Relaxed surfaces of ScPd4Ga3 (R3)

Miller indices refer to the conventional cell with roughly a = 7.0 Å, c = 8.6 Å. A slab's termination, or an adsorbate's site, needn't be the most stable one. Unless it was free, the lattice is the bulk crystal's, which may come from another functional.

A (10-11) slab (9 Ga, 12 Pd and 3 Sc atoms), relaxed in r2SCAN with the first 8 atoms held:
24
Lattice="4.9768 0 0 -0.1356 4.9749 0 0 0 28.4147" pbc="T T F"
Pd 4.077 1.912 12.423
Ga 3.105 4.304 12.454
Ga 1.553 1.779 13.408
Pd 0.559 4.299 13.379
Sc 4.055 0.897 14.91
Pd 2.905 3.384 14.927
Ga 0.488 3.439 15.832
Pd 1.537 0.943 15.992
Pd 4.065 1.793 7.578
Ga 3.182 4.278 7.595
Ga 1.588 1.644 8.288
Pd 0.678 4.129 8.369
Sc 4.194 0.802 9.926
Pd 3.007 3.275 10.016
Ga 0.604 3.309 10.85
Pd 1.663 0.812 11.004
Pd 3.948 2.033 17.423
Ga 2.961 4.454 17.449
Ga 1.431 1.96 18.331
Pd 0.394 4.461 18.291
Pd 2.802 3.522 19.865
Sc 3.938 1.03 19.974
Pd 1.411 0.979 20.729
Ga 0.382 3.464 20.723

A (10-11) slab (9 Ga, 12 Pd and 3 Sc atoms), relaxed in r2SCAN with the first 8 atoms held:
24
Lattice="4.9768 0 0 -0.1356 4.9749 0 0 0 28.3172" pbc="T T F"
Sc 4.191 0.765 12.423
Pd 3.041 3.252 12.44
Ga 0.624 3.307 13.345
Pd 1.673 0.811 13.504
Pd 4.077 1.912 14.909
Ga 3.105 4.304 14.94
Ga 1.553 1.779 15.894
Pd 0.559 4.299 15.865
Sc 4.259 0.629 7.471
Pd 3.079 3.137 7.728
Ga 0.652 3.165 8.187
Pd 1.721 0.672 8.542
Pd 4.204 1.732 9.958
Ga 3.192 4.203 10.01
Ga 1.677 1.65 10.904
Pd 0.659 4.129 10.876
Sc 4.062 0.92 17.418
Pd 2.896 3.411 17.435
Ga 0.445 3.445 18.288
Pd 1.578 0.96 18.393
Pd 3.912 2.018 19.937
Ga 2.972 4.459 20.044
Ga 1.407 2.199 20.647
Pd 0.44 4.601 20.605

A (11-23) slab (15 Ga, 20 Pd and 5 Sc atoms), relaxed in r2SCAN with the first 8 atoms held:
40
Lattice="4.9768 0 0 0.1356 11.0056 0 0 0 24.6169" pbc="T T F"
Ga 1.871 7.673 11.946
Pd 0.9 2.101 12.02
Sc 0.922 4.784 12.167
Pd 2.072 10.302 12.174
Ga 3.424 3.048 12.321
Pd 4.418 8.511 12.337
Ga 4.353 0.09 12.61
Pd 3.439 5.741 12.671
Ga 1.948 9.838 7.512
Sc 0.744 6.905 7.566
Pd 0.765 4.24 7.686
Ga 3.272 5.081 7.698
Pd 1.887 1.367 7.816
Ga 4.338 2.131 7.949
Pd 4.443 10.521 7.873
Pd 3.275 7.788 8.241
Ga 1.782 3.212 9.729
Pd 0.876 8.604 9.742
Sc 0.789 0.314 9.92
Pd 1.886 5.852 9.866
Pd 4.277 4.008 10.116
Ga 3.416 9.572 10.087
Ga 4.32 6.601 10.329
Pd 3.328 1.257 10.459
Ga 1.92 1.125 14.209
Pd 1.105 6.54 14.262
Pd 2.028 3.696 14.414
Sc 1.095 9.228 14.403
Pd 4.478 1.955 14.572
Ga 3.587 7.475 14.591
Ga 4.502 4.548 14.789
Pd 3.597 10.175 14.933
Pd 1.095 11.003 16.43
Ga 2.126 5.68 16.623
Pd 2.186 8.207 16.642
Pd 4.637 6.377 16.719
Ga 3.431 0.962 16.806
Sc 1.002 2.666 16.799
Pd 3.476 3.552 16.862
Ga 4.674 8.882 17.056

A (01-12) slab (9 Ga, 12 Pd and 3 Sc atoms), relaxed in r2SCAN with the first 10 atoms held:
24
Lattice="4.9768 0 0 0 6.9416 0 0 0 25.1762" pbc="T T F"
Ga 1.824 5.162 10.598
Sc 4.326 3.471 11.014
Ga 3.377 0.666 11.741
Pd 1.809 2.728 11.801
Pd 0.831 0 12.383
Pd 3.176 5.194 12.808
Ga 0.759 4.584 13.478
Pd 4.212 2.49 13.571
Ga 1.688 1.692 14.162
Sc 4.191 0 14.578
Sc 4.456 6.865 7.584
Ga 3.273 4.113 8.219
Pd 1.947 6.271 8.368
Pd 0.762 3.592 8.742
Pd 3.306 1.761 9.152
Ga 0.903 1.234 9.755
Pd 4.366 6.003 10.056
Pd 1.707 6.195 15.25
Ga 3.229 4.055 15.421
Pd 0.674 3.476 16.006
Pd 3.095 1.68 16.344
Ga 0.61 1.157 16.967
Pd 4.185 5.906 17.027
Ga 1.683 5.277 17.621

A (0001) slab (12 Ga, 16 Pd and 4 Sc atoms), relaxed in r2SCAN with the first 12 atoms held:
32
Lattice="6.9416 0 0 -3.4708 6.0116 0 0 0 25.8784" pbc="T T F"
Pd 3.471 2.004 10.625
Ga 5.162 0.258 11.549
Ga 1.113 1.412 11.549
Ga 4.137 4.342 11.549
Pd -0.98 2.584 12.527
Pd 1.723 3.871 12.527
Pd -0.743 5.569 12.527
Sc 3.471 2.004 13.351
Pd 0 0 13.575
Ga 0.666 2.338 14.5
Ga -1.779 4.266 14.5
Ga 1.113 5.419 14.5
Sc 0 0 7.583
Pd 0 4.008 7.902
Ga 4.037 0.418 8.465
Ga 1.815 2.307 8.465
Ga 4.561 3.287 8.465
Pd -0.752 1.52 9.554
Pd 2.531 4.6 9.554
Pd -1.779 5.903 9.554
Sc 0 4.008 10.41
Pd 2.521 0.579 15.441
Pd 5.18 1.893 15.441
Pd 2.712 3.539 15.441
Sc 0 0 16.278
Pd 0 4.008 16.616
Ga 4.122 0.332 17.539
Ga 1.697 2.276 17.539
Ga 4.593 3.404 17.539
Pd -0.713 1.586 18.18
Pd 2.454 4.602 18.18
Pd -1.741 5.836 18.18
